Relaxed structures from a DFT study of interstitial H in amorphous InGaZnO4

They can include metastable forms and reference structures, such as a clean host or a free molecule. Learned potentials proposed many of the starting structures, and made any amorphous part.

A periodic cell (Ga24HIn24O96Zn24, charge +1), relaxed in r2SCAN:
169
Lattice="12.9211 0 0 0 12.9211 0 0 0 12.9211" pbc="T T T"
Zn 11.969 5.213 0.053
O 3.65 12.278 0.083
Ga 8.899 6.836 0.165
O 8.358 3.682 0.301
O 9.054 11.465 0.253
In 3.707 4.713 0.476
O 2.871 6.767 0.464
Ga 9.972 0.073 0.596
O 5.94 7.874 0.626
Ga 4.111 8.194 0.793
O 1.257 11.178 0.843
O 11.431 9.696 1.042
O 5.806 4.879 1.104
O 6.471 1.485 1.163
O 3.504 2.493 1.337
In 7.471 9.784 1.281
O 9.643 1.643 1.48
O 0.541 2.599 1.502
In 12.114 7.809 1.481
Ga 12.515 11.06 1.513
Ga 7.956 2.446 1.645
O 12.912 5.866 1.565
O 11.48 12.62 1.579
O 3.686 9.697 1.701
O 8.139 6.514 1.857
Ga 6.223 6.489 1.995
In 2.926 11.565 2.031
In 11.473 2.717 2.054
Ga 2.033 3.192 2.334
Zn 1.69 6.526 2.327
Zn 4.931 1.5 2.382
O 2.849 4.876 2.409
O 4.501 7.276 2.601
O 0.923 8.425 2.63
O 6.133 10.037 2.847
O 10.778 4.417 2.946
O 8.814 9.928 2.967
O 3.74 0.141 3.147
Zn 9.394 5.706 3.092
O 10.776 7.296 3.187
O 8.158 2.962 3.359
O 12.599 11.01 3.384
O 5.037 2.842 3.743
Zn 12.206 5.464 3.686
In 4.205 9.169 3.677
In 11.2 12.577 3.758
O 6.2 5.909 3.921
Ga 9.84 8.691 3.904
O 9.129 0.23 4.005
O 11.593 1.749 3.957
Zn 3.969 5.954 3.951
Ga 0.86 9.707 3.954
O 2.517 10.632 4.024
O 1.95 2.72 4.092
O 1.017 6.037 4.213
Ga 7.241 9.726 4.262
Zn 9.633 2.168 4.372
In 6.69 3.903 4.376
O 8.166 8.175 4.692
Ga 3.612 3.004 4.87
O 8.63 5.333 4.967
O 3.312 7.65 5.118
In 2.989 12.748 5.056
Ga 7.369 6.674 5.205
Ga 7.852 12.731 5.201
O 0.984 0.34 5.294
In 0.253 2.447 5.334
O 5.502 9.414 5.322
O 3.845 4.733 5.447
Ga 1.521 7.245 5.435
O 10.615 9.491 5.365
O 6.092 0.137 5.461
O 12.008 4.301 5.527
O 0.556 8.814 5.603
O 7.759 10.877 5.64
O 11.222 12.332 5.816
O 3.676 1.632 6.104
O 9.56 2.721 6.21
O 6.423 3.463 6.346
In 10.083 4.737 6.443
In 9.752 11.049 6.498
Zn 4.659 8.002 6.591
In 5.616 11.149 6.643
Ga 12.845 12.49 6.572
O 3.558 11.628 6.699
O 6.47 6.884 6.801
In 11.781 8.595 6.921
O 8.629 12.871 6.943
In 5.774 1.589 6.988
O 1.495 3.486 6.953
O 10.595 6.846 7.005
Zn 0.028 4.914 7.104
In 2.964 5.111 7.245
O 1.23 6.448 7.154
O 12.722 1.326 7.404
Zn 6.656 5.007 7.437
Ga 9.046 1.64 7.548
O 0.445 11.099 7.582
Zn 2.289 10.707 7.731
H 0.683 1.311 7.824
Zn 2.677 2.214 7.863
O 3.865 6.835 7.989
O 5.381 9.554 8.025
O 8.619 5.167 8.067
O 10.744 10.162 8.071
O 5.804 12.574 8.224
O 11.524 4.309 8.313
Ga 9.365 6.86 8.408
Zn 6.648 8.154 8.399
O 7.502 1.989 8.545
O 4.51 2.031 8.578
Zn 1.69 7.655 8.742
Zn 11.871 2.442 8.845
O 8.453 8.404 8.797
O 10.215 1.505 8.928
O 2.701 9.277 8.893
O 2.109 0.674 9.005
O 12.746 8.407 8.962
O 3.051 4.24 9.191
O 5.984 4.873 9.199
Zn 7.329 0.126 9.311
In 4.141 0.123 9.489
Zn 9.448 9.874 9.524
In 12.454 10.531 9.47
Zn 7.865 3.77 9.584
Ga 4.363 9.508 9.627
In 4.436 6.249 9.92
O 8.911 11.817 9.918
Ga 10.953 4.878 9.982
O 10.302 6.592 9.955
O 11.959 12.581 9.985
Ga 10.247 0.204 10.193
In 4.849 3.334 10.157
O 5.518 8.08 10.204
Ga 0.777 0.35 10.314
O 0.241 2.538 10.261
O 2.234 6.556 10.397
O 1.212 11.356 10.42
In 1.397 4.408 10.46
O 4.159 11.166 10.463
O 9.612 3.785 10.575
O 10.906 9.639 10.832
In 11.797 7.663 10.888
O 12.475 5.367 10.981
O 6.589 12.87 11.148
O 4.375 1.52 11.215
O 6.737 3.174 11.231
O 4.753 4.992 11.59
Zn 7.908 11.536 11.63
O 9.889 1.012 11.845
Zn 6.734 8.132 11.773
O 7.639 6.208 11.873
Ga 2.002 7.551 11.942
O 3.277 8.935 11.955
In 2.347 10.816 11.985
O 1.057 0.744 12.092
Zn 5.239 11.633 12.098
Zn 6.246 1.522 12.173
Ga 9.706 2.903 12.181
O 2.136 3.632 12.233
O 0.321 8.097 12.285
O 6.561 10.294 12.336
Zn 0.239 2.515 12.393
Ga 6.782 4.665 12.413
In 2.896 1.419 12.632
Zn 10.134 9.853 12.607
O 8.583 8.652 12.758
O 11.384 3.339 12.872
O 10.73 6.791 12.868

A periodic cell (Ga24HIn24O96Zn24, charge +1), relaxed in HSE06:
169
Lattice="12.9211 0 0 0 12.9211 0 0 0 12.9211" pbc="T T T"
Zn 11.958 5.233 0.044
O 3.642 12.265 0.079
Ga 8.889 6.848 0.172
O 9.078 11.48 0.246
O 8.352 3.655 0.293
In 3.695 4.722 0.462
O 2.87 6.768 0.467
Ga 9.994 0.081 0.597
O 5.92 7.87 0.628
Ga 4.099 8.194 0.808
O 1.263 11.187 0.861
O 11.457 9.695 1.02
O 5.786 4.888 1.076
O 6.475 1.486 1.167
O 3.493 2.473 1.332
In 7.468 9.794 1.29
O 9.657 1.642 1.487
O 0.534 2.606 1.506
In 12.099 7.811 1.486
Ga 12.52 11.057 1.525
O 12.886 5.877 1.572
O 11.488 12.614 1.586
Ga 7.966 2.431 1.65
O 3.685 9.688 1.725
O 8.125 6.493 1.851
Ga 6.214 6.481 1.988
In 2.932 11.551 2.038
In 11.478 2.732 2.057
Ga 2.037 3.183 2.326
Zn 1.669 6.517 2.322
Zn 4.926 1.5 2.388
O 2.841 4.868 2.388
O 4.511 7.275 2.616
O 0.896 8.424 2.633
O 6.135 10.039 2.843
O 10.776 4.41 2.952
O 8.807 9.929 2.964
Zn 9.389 5.701 3.097
O 3.742 0.12 3.151
O 10.756 7.304 3.177
O 8.148 2.962 3.36
O 12.585 11.008 3.39
Zn 12.2 5.474 3.686
In 4.203 9.168 3.686
O 5.022 2.841 3.752
In 11.211 12.598 3.751
O 6.206 5.878 3.916
Ga 9.819 8.687 3.902
O 9.145 0.237 4.021
O 11.606 1.757 3.954
Zn 3.967 5.946 3.954
Ga 0.85 9.705 3.952
O 2.504 10.62 4.017
O 1.95 2.723 4.086
O 1.015 6.045 4.216
Ga 7.233 9.733 4.26
Zn 9.64 2.179 4.375
In 6.679 3.881 4.379
O 8.138 8.167 4.66
Ga 3.601 3.007 4.883
O 8.641 5.339 4.98
In 2.983 12.765 5.05
O 3.309 7.658 5.121
Ga 7.366 6.663 5.191
Ga 7.874 12.73 5.215
O 0.99 0.353 5.297
In 0.264 2.455 5.329
O 5.498 9.437 5.314
Ga 1.521 7.249 5.436
O 10.591 9.458 5.377
O 6.123 0.15 5.49
O 11.998 4.293 5.53
O 3.824 4.733 5.458
O 0.542 8.808 5.604
O 7.772 10.879 5.632
O 11.242 12.301 5.793
O 3.678 1.635 6.109
O 9.553 2.722 6.22
O 6.415 3.464 6.344
In 10.08 4.73 6.451
In 9.769 11.04 6.478
Zn 4.663 7.998 6.587
In 5.612 11.166 6.632
Ga 12.848 12.495 6.565
O 3.562 11.616 6.651
O 6.477 6.888 6.788
O 1.495 3.482 6.935
In 11.772 8.585 6.92
O 8.666 12.856 6.943
In 5.77 1.598 6.997
O 10.608 6.836 7.019
Zn 0.028 4.908 7.095
O 1.237 6.447 7.152
In 2.953 5.113 7.252
O 12.734 1.316 7.407
Zn 6.658 5.012 7.441
Ga 9.061 1.626 7.551
O 0.455 11.123 7.59
Zn 2.29 10.695 7.681
H 0.687 1.284 7.833
Zn 2.676 2.227 7.887
O 3.88 6.813 7.989
O 5.406 9.566 8.006
O 8.623 5.168 8.07
O 10.752 10.164 8.056
O 5.786 12.576 8.225
O 11.529 4.305 8.317
Ga 9.378 6.851 8.415
Zn 6.668 8.168 8.384
O 7.514 1.975 8.536
O 4.521 2.034 8.589
Zn 11.885 2.438 8.844
Zn 1.688 7.66 8.751
O 8.469 8.394 8.802
O 2.725 9.274 8.846
O 10.224 1.501 8.934
O 2.116 0.671 9.024
O 12.745 8.418 8.957
O 3.015 4.208 9.175
O 5.967 4.875 9.195
Zn 7.319 0.116 9.309
In 4.146 0.14 9.503
Zn 9.461 9.883 9.511
In 12.456 10.532 9.459
Zn 7.87 3.756 9.587
Ga 4.375 9.528 9.588
In 4.449 6.268 9.917
O 8.913 11.824 9.93
Ga 10.968 4.874 9.983
O 10.324 6.587 9.952
O 11.964 12.575 9.984
Ga 10.256 0.203 10.197
In 4.834 3.351 10.156
O 5.51 8.101 10.197
Ga 0.784 0.327 10.321
O 0.243 2.551 10.271
O 2.249 6.56 10.395
O 4.156 11.17 10.443
O 1.193 11.337 10.449
In 1.402 4.404 10.473
O 9.623 3.788 10.58
O 10.91 9.636 10.825
In 11.797 7.673 10.88
O 12.485 5.361 10.979
O 4.366 1.535 11.217
O 6.718 3.194 11.228
O 6.58 12.88 11.153
O 4.712 4.998 11.567
Zn 7.908 11.569 11.653
O 9.912 1.017 11.849
Zn 6.717 8.147 11.787
O 7.633 6.213 11.884
Ga 2.003 7.548 11.943
O 3.249 8.947 11.989
In 2.335 10.817 12.003
O 1.071 0.747 12.087
Zn 5.231 11.621 12.08
Zn 6.239 1.538 12.173
Ga 9.72 2.905 12.182
O 2.135 3.637 12.241
O 0.315 8.06 12.272
Zn 0.241 2.514 12.393
Ga 6.796 4.664 12.419
O 6.572 10.308 12.355
In 2.899 1.409 12.631
Zn 10.137 9.851 12.609
O 8.574 8.661 12.781
O 11.384 3.348 12.882
O 10.714 6.803 12.869

A periodic cell (Ga24HIn24O96Zn24, charge -1), relaxed in r2SCAN:
169
Lattice="12.9211 0 0 0 12.9211 0 0 0 12.9211" pbc="T T T"
O 10.693 6.823 0.023
Zn 11.899 5.228 0.146
O 3.604 12.357 0.075
Ga 8.871 6.857 0.211
O 8.997 11.468 0.246
O 8.312 3.685 0.285
In 3.722 4.732 0.493
O 2.829 6.784 0.497
Ga 9.927 0.073 0.594
O 5.909 7.857 0.628
Ga 4.096 8.213 0.817
O 1.231 11.27 0.77
O 6.45 1.487 1.13
O 5.817 4.87 1.116
O 11.365 9.723 1.056
O 3.478 2.48 1.333
In 7.507 9.852 1.31
O 0.559 2.58 1.414
O 9.605 1.637 1.49
In 12.101 7.843 1.489
Ga 12.498 11.068 1.452
O 11.46 12.63 1.536
Ga 7.927 2.458 1.635
O 12.892 5.888 1.619
O 3.704 9.745 1.71
O 8.117 6.51 1.894
In 11.489 2.675 2.018
Ga 6.203 6.486 2.011
In 2.864 11.585 2.029
Ga 2.013 3.193 2.32
Zn 1.687 6.544 2.332
Zn 4.898 1.499 2.368
O 2.846 4.872 2.41
O 4.485 7.293 2.619
O 0.909 8.462 2.615
O 10.773 4.38 2.904
O 6.14 10.072 2.852
O 8.835 9.945 3
Zn 9.378 5.646 3.1
O 3.732 0.122 3.152
O 10.754 7.256 3.169
O 8.131 2.972 3.347
O 12.631 11.025 3.311
O 4.995 2.836 3.743
Zn 12.202 5.464 3.676
In 4.18 9.192 3.69
In 11.21 12.557 3.732
O 11.583 1.722 3.888
O 6.159 5.88 3.932
Ga 9.799 8.626 3.889
O 9.149 0.223 4.011
Zn 3.938 5.957 3.978
Ga 0.82 9.708 3.977
O 2.483 10.625 4.005
O 1.906 2.743 4.085
O 1.036 6.065 4.193
Zn 9.643 2.174 4.329
Ga 7.222 9.729 4.275
In 6.661 3.875 4.391
O 8.098 8.136 4.621
Ga 3.57 2.986 4.89
O 8.616 5.315 4.978
O 3.304 7.668 5.112
In 2.966 12.677 5.066
Ga 7.343 6.642 5.21
In 0.203 2.445 5.326
O 5.494 9.419 5.316
Ga 7.926 12.724 5.256
O 1.029 0.358 5.381
O 10.573 9.32 5.386
O 6.176 0.17 5.479
O 12.015 4.368 5.461
O 3.776 4.724 5.467
Ga 1.522 7.235 5.458
O 0.512 8.787 5.608
O 7.773 10.86 5.655
O 11.338 12.029 5.698
O 3.705 1.58 6.079
O 9.43 2.723 6.159
O 6.338 3.498 6.358
In 10.095 4.694 6.462
In 9.795 10.944 6.46
Zn 4.634 8.036 6.603
In 5.608 11.167 6.631
O 3.568 11.545 6.658
Ga 12.74 12.708 6.656
O 6.438 6.883 6.793
O 12.143 1.523 6.918
In 11.746 8.46 6.941
In 5.798 1.604 7.003
O 10.49 6.788 7.045
O 8.78 12.809 6.966
O 1.551 3.386 7.062
Zn 0.051 4.838 7.096
O 1.216 6.41 7.15
In 2.962 5.059 7.312
Ga 9.273 1.579 7.539
Zn 6.647 5.002 7.472
Zn 2.612 1.858 7.787
O 0.368 11.413 7.798
O 3.758 6.921 7.979
O 5.53 9.582 8.035
O 8.569 5.057 8.105
O 10.681 10.039 8.077
Zn 2.285 11.225 8.113
O 11.491 4.266 8.212
O 5.887 12.595 8.197
Zn 6.675 8.08 8.409
O 7.653 1.943 8.488
O 4.516 2.085 8.579
Ga 9.395 6.68 8.559
Zn 12.105 2.345 8.654
Zn 1.785 7.799 8.657
O 2.773 9.443 8.807
O 12.774 8.38 8.93
O 2.464 0.268 8.979
H 0.246 1.068 9.049
O 10.357 1.401 8.988
O 8.443 8.203 8.986
Zn 7.482 0.08 9.193
O 5.861 5.04 9.168
O 3.077 4.415 9.312
Zn 8.065 3.645 9.542
Zn 9.375 9.785 9.526
In 12.352 10.437 9.478
Ga 4.425 9.579 9.562
In 4.455 0.195 9.677
In 4.373 6.342 9.94
O 8.875 11.749 9.935
O 10.461 6.354 9.971
In 4.868 3.438 10.111
Ga 11.283 4.636 10.061
Ga 0.755 0.091 10.162
O 5.505 8.13 10.222
Ga 10.257 0.132 10.268
O 12.736 3.265 10.323
O 2.242 6.739 10.429
O 1.216 11.195 10.385
O 4.224 11.157 10.533
O 11.827 12.239 10.484
O 9.723 3.744 10.583
In 1.441 4.665 10.557
O 10.816 9.491 10.826
In 11.788 7.605 10.932
O 6.496 12.917 11.048
O 6.794 3.233 11.127
O 12.584 5.622 11.208
O 4.414 1.685 11.284
O 4.797 5.053 11.627
Zn 7.83 11.583 11.614
O 1.057 0.928 11.786
Zn 6.717 8.128 11.789
O 9.757 1.007 11.861
O 7.645 6.239 11.887
Ga 1.945 7.64 12.015
O 3.274 8.956 12.043
In 2.39 10.83 11.965
Zn 6.275 1.595 12.129
Ga 9.668 2.901 12.183
O 2.16 3.694 12.235
Zn 5.208 11.642 12.217
Zn 0.177 2.612 12.257
O 0.287 8.247 12.341
Ga 6.751 4.703 12.368
O 6.54 10.348 12.402
In 2.833 1.5 12.58
Zn 10.107 9.857 12.579
O 8.54 8.669 12.79
O 11.334 3.353 12.901

A periodic cell (Ga24HIn24O96Zn24, charge -1), relaxed in HSE06:
169
Lattice="12.9211 0 0 0 12.9211 0 0 0 12.9211" pbc="T T T"
O 10.677 6.834 0.024
Zn 11.886 5.247 0.137
O 3.596 12.343 0.069
Ga 8.857 6.868 0.221
O 8.298 3.656 0.267
O 9.011 11.476 0.251
In 3.713 4.745 0.48
O 2.823 6.789 0.499
Ga 9.943 0.079 0.601
O 5.872 7.822 0.616
Ga 4.083 8.211 0.831
O 1.237 11.27 0.789
O 11.387 9.724 1.042
O 6.448 1.487 1.13
O 5.798 4.868 1.095
O 3.458 2.451 1.328
In 7.543 9.903 1.323
O 0.543 2.595 1.42
O 9.61 1.64 1.491
In 12.088 7.846 1.494
Ga 12.504 11.067 1.469
Ga 7.926 2.45 1.634
O 12.869 5.901 1.621
O 11.46 12.622 1.55
O 3.714 9.737 1.736
O 8.102 6.488 1.888
In 11.485 2.694 2.023
Ga 6.192 6.476 2.001
In 2.872 11.568 2.03
Ga 2.013 3.182 2.311
Zn 1.669 6.537 2.323
Zn 4.886 1.494 2.371
O 2.838 4.86 2.387
O 4.491 7.288 2.637
O 0.885 8.463 2.616
O 6.162 10.068 2.841
O 10.771 4.383 2.907
O 8.846 9.96 3.015
Zn 9.377 5.655 3.112
O 3.731 0.096 3.154
O 10.74 7.273 3.165
O 8.109 2.966 3.348
O 12.617 11.021 3.323
O 4.969 2.834 3.749
Zn 12.203 5.468 3.679
In 4.184 9.187 3.699
In 11.217 12.572 3.736
O 11.582 1.728 3.88
O 6.169 5.854 3.928
Ga 9.791 8.633 3.9
O 9.158 0.224 4.025
Zn 3.935 5.949 3.987
Ga 0.813 9.705 3.977
O 2.477 10.611 4
O 1.894 2.752 4.082
O 1.044 6.072 4.191
Zn 9.633 2.178 4.335
Ga 7.221 9.734 4.277
In 6.636 3.856 4.384
O 8.082 8.131 4.596
Ga 3.549 2.987 4.9
O 8.633 5.325 4.994
O 3.303 7.673 5.116
In 2.96 12.676 5.055
Ga 7.346 6.633 5.199
In 0.198 2.44 5.319
O 5.493 9.442 5.306
Ga 7.936 12.714 5.264
O 1.033 0.353 5.367
O 10.556 9.306 5.407
O 6.193 0.165 5.503
O 12.014 4.362 5.461
O 3.773 4.719 5.483
Ga 1.522 7.236 5.459
O 0.496 8.775 5.603
O 7.786 10.856 5.655
O 11.345 12.031 5.692
O 3.704 1.575 6.074
O 9.457 2.723 6.171
O 6.358 3.481 6.35
In 10.103 4.692 6.471
In 9.81 10.947 6.453
Zn 4.635 8.035 6.602
In 5.604 11.174 6.631
O 3.575 11.549 6.632
Ga 12.749 12.707 6.648
O 6.443 6.882 6.78
O 12.178 1.521 6.919
In 11.741 8.457 6.945
In 5.79 1.604 7.002
O 8.797 12.801 6.96
O 1.568 3.392 7.051
Zn 0.062 4.824 7.086
O 1.223 6.407 7.144
O 10.508 6.78 7.059
In 2.959 5.066 7.321
Ga 9.27 1.57 7.537
Zn 6.655 4.998 7.469
Zn 2.618 1.858 7.787
O 0.376 11.423 7.8
O 3.752 6.919 7.985
O 5.534 9.581 8.021
O 8.572 5.056 8.115
O 10.691 10.049 8.069
Zn 2.294 11.229 8.094
O 11.501 4.268 8.215
O 5.879 12.595 8.2
Zn 6.685 8.084 8.402
O 7.661 1.932 8.488
O 4.526 2.083 8.58
Ga 9.404 6.675 8.563
Zn 12.097 2.341 8.66
Zn 1.787 7.803 8.662
O 2.78 9.45 8.799
O 12.772 8.393 8.923
O 2.479 0.259 8.979
H 0.286 1.076 9.037
O 10.355 1.393 8.982
O 8.455 8.202 8.971
O 5.816 5.039 9.14
Zn 7.469 0.077 9.202
O 3.054 4.409 9.312
Zn 8.084 3.628 9.548
Ga 4.43 9.584 9.544
Zn 9.393 9.785 9.515
In 12.362 10.441 9.468
In 4.454 0.198 9.674
In 4.37 6.349 9.936
O 8.874 11.755 9.947
O 10.473 6.352 9.97
In 4.852 3.447 10.102
Ga 11.293 4.634 10.06
Ga 0.76 0.089 10.159
O 5.495 8.138 10.218
Ga 10.26 0.131 10.266
O 12.747 3.272 10.329
O 2.249 6.739 10.438
O 1.207 11.196 10.403
O 4.233 11.157 10.519
O 11.833 12.243 10.45
O 9.74 3.735 10.588
In 1.444 4.666 10.573
O 10.824 9.487 10.821
In 11.79 7.605 10.925
O 6.495 0.004 11.06
O 6.774 3.253 11.115
O 12.587 5.623 11.201
O 4.406 1.687 11.271
O 4.78 5.057 11.612
Zn 7.834 11.604 11.631
O 1.07 0.932 11.779
Zn 6.697 8.144 11.81
O 9.784 1.004 11.866
O 7.639 6.246 11.896
Ga 1.943 7.646 12.018
In 2.378 10.841 11.973
Zn 6.266 1.614 12.125
O 3.246 8.976 12.074
Ga 9.68 2.898 12.189
O 2.167 3.698 12.241
Zn 5.205 11.631 12.2
Zn 0.18 2.611 12.261
O 0.278 8.223 12.331
Ga 6.743 4.711 12.359
O 6.555 10.359 12.427
In 2.84 1.491 12.57
Zn 10.115 9.843 12.58
O 8.533 8.68 12.823
O 11.333 3.362 12.91

A periodic cell (Ga24HIn24O96Zn24, charge -1), relaxed in r2SCAN:
169
Lattice="12.9211 0 0 0 12.9211 0 0 0 12.9211" pbc="T T T"
O 11.375 3.401 0.02
O 10.726 6.844 0.026
Zn 11.947 5.266 0.169
Ga 8.892 6.846 0.164
O 8.331 3.683 0.272
O 9.079 11.484 0.252
In 3.723 4.7 0.491
O 2.869 6.75 0.49
Ga 10.017 0.069 0.626
O 5.988 7.876 0.591
Ga 4.152 8.17 0.761
O 1.279 11.279 0.861
O 6.472 1.498 1.117
O 5.833 4.869 1.114
O 11.439 9.756 1.087
O 3.486 2.487 1.276
In 7.431 9.752 1.25
O 9.643 1.681 1.424
O 0.561 2.567 1.447
In 12.161 7.872 1.518
Ga 12.544 11.108 1.548
Ga 7.944 2.469 1.628
O 0.028 5.926 1.637
O 3.725 9.699 1.637
O 11.509 12.668 1.651
O 8.162 6.509 1.861
Ga 6.258 6.474 2.004
In 3.03 11.605 1.967
In 11.507 2.719 2.071
Zn 4.939 1.555 2.333
Ga 2.029 3.175 2.313
O 2.858 4.854 2.418
Zn 1.733 6.55 2.385
O 4.545 7.265 2.567
O 0.971 8.485 2.664
O 6.13 10.07 2.837
O 10.838 4.46 2.898
O 8.795 9.925 2.914
O 3.762 0.207 3.091
Zn 9.434 5.712 3.103
O 10.793 7.32 3.181
O 8.127 2.928 3.361
O 12.646 11.013 3.409
In 4.241 9.163 3.638
O 5.017 2.843 3.743
Zn 12.238 5.523 3.756
O 6.244 5.925 3.946
Ga 9.85 8.724 3.859
O 2.645 10.703 3.912
In 11.362 12.622 3.891
O 11.591 1.804 3.976
Zn 3.998 5.966 3.972
Ga 0.993 9.789 3.965
O 9.211 0.223 4.07
O 1.916 2.737 4.079
Ga 7.259 9.726 4.24
O 1.078 6.144 4.26
Zn 9.623 2.18 4.39
In 6.672 3.905 4.392
O 8.182 8.16 4.625
Ga 3.576 3.004 4.874
O 8.663 5.27 4.965
In 2.942 12.741 4.973
O 3.393 7.629 5.07
O 0.912 0.248 5.161
Ga 7.474 6.655 5.245
Ga 7.892 12.721 5.226
O 5.544 9.393 5.293
O 10.638 9.502 5.322
In 0.24 2.477 5.37
O 3.929 4.712 5.446
O 6.126 0.141 5.465
O 12.001 4.367 5.507
Ga 1.555 7.353 5.513
O 7.797 10.866 5.615
O 1.066 9.143 5.718
H 12.328 7.116 5.937
O 11.276 12.375 5.944
O 3.598 1.58 6.06
O 9.56 2.73 6.23
O 6.433 3.416 6.357
Zn 4.741 7.96 6.53
In 9.815 11.042 6.49
In 10.065 4.754 6.559
In 5.57 11.16 6.58
O 3.504 11.528 6.559
Ga 0 12.652 6.708
O 6.569 6.862 6.829
O 1.604 3.593 6.903
In 11.483 8.29 6.925
In 5.684 1.581 6.988
Zn 0.11 4.983 7.033
O 8.64 12.826 6.987
O 9.947 6.858 7.12
Zn 2.109 10.305 7.119
O 1.394 6.45 7.194
O 0.032 1.495 7.281
In 3.089 5.102 7.278
Ga 9.07 1.612 7.549
Zn 6.635 4.952 7.482
O 0.491 11.226 7.689
Zn 2.343 2.002 7.768
O 3.996 6.857 7.952
O 5.474 9.601 8.001
O 10.615 9.961 8.06
O 11.552 4.386 8.222
O 5.736 12.583 8.193
O 8.502 4.939 8.259
Zn 6.623 8.122 8.428
O 4.342 2.051 8.517
O 7.515 1.908 8.554
Zn 12.013 2.421 8.626
O 2.677 9.278 8.678
Ga 9.15 6.633 8.765
Zn 1.629 7.685 8.753
O 10.301 1.507 8.883
O 12.663 8.293 8.988
Zn 7.333 0.031 9.233
O 2.091 0.631 9.167
O 5.828 4.92 9.169
O 3.057 4.383 9.28
O 8.285 8.199 9.313
In 12.401 10.389 9.366
In 4.112 0.141 9.487
Ga 4.3 9.542 9.471
Zn 8.008 3.584 9.641
Zn 9.38 9.77 9.583
In 4.394 6.291 9.943
O 8.926 11.801 9.906
O 11.937 12.479 9.863
O 10.397 6.356 10.038
In 4.81 3.347 10.096
Ga 11.246 4.649 10.08
Ga 10.272 0.209 10.159
O 5.424 8.138 10.202
O 12.728 3.149 10.296
Ga 0.775 12.919 10.287
O 2.237 6.67 10.425
O 4.091 11.144 10.42
In 1.414 4.591 10.504
O 9.736 3.692 10.618
O 1.051 11.107 10.594
O 10.876 9.592 10.845
In 11.762 7.62 10.955
O 6.581 12.868 11.098
O 4.379 1.552 11.203
O 6.737 3.183 11.166
O 12.572 5.573 11.172
O 4.779 4.994 11.623
Zn 7.933 11.584 11.64
Zn 6.767 8.153 11.681
O 9.986 0.977 11.846
O 0.957 0.871 11.894
O 7.648 6.212 11.855
Ga 1.953 7.569 12.015
O 3.283 8.89 11.987
In 2.37 10.734 12.044
Zn 5.229 11.624 12.002
Zn 6.234 1.534 12.121
Ga 9.734 2.872 12.239
O 2.129 3.638 12.201
Zn 0.17 2.614 12.291
O 6.573 10.322 12.308
Ga 6.75 4.678 12.365
O 0.306 8.187 12.361
In 2.814 1.461 12.541
Zn 10.152 9.858 12.632
O 8.588 8.662 12.744
O 3.636 12.31 12.914
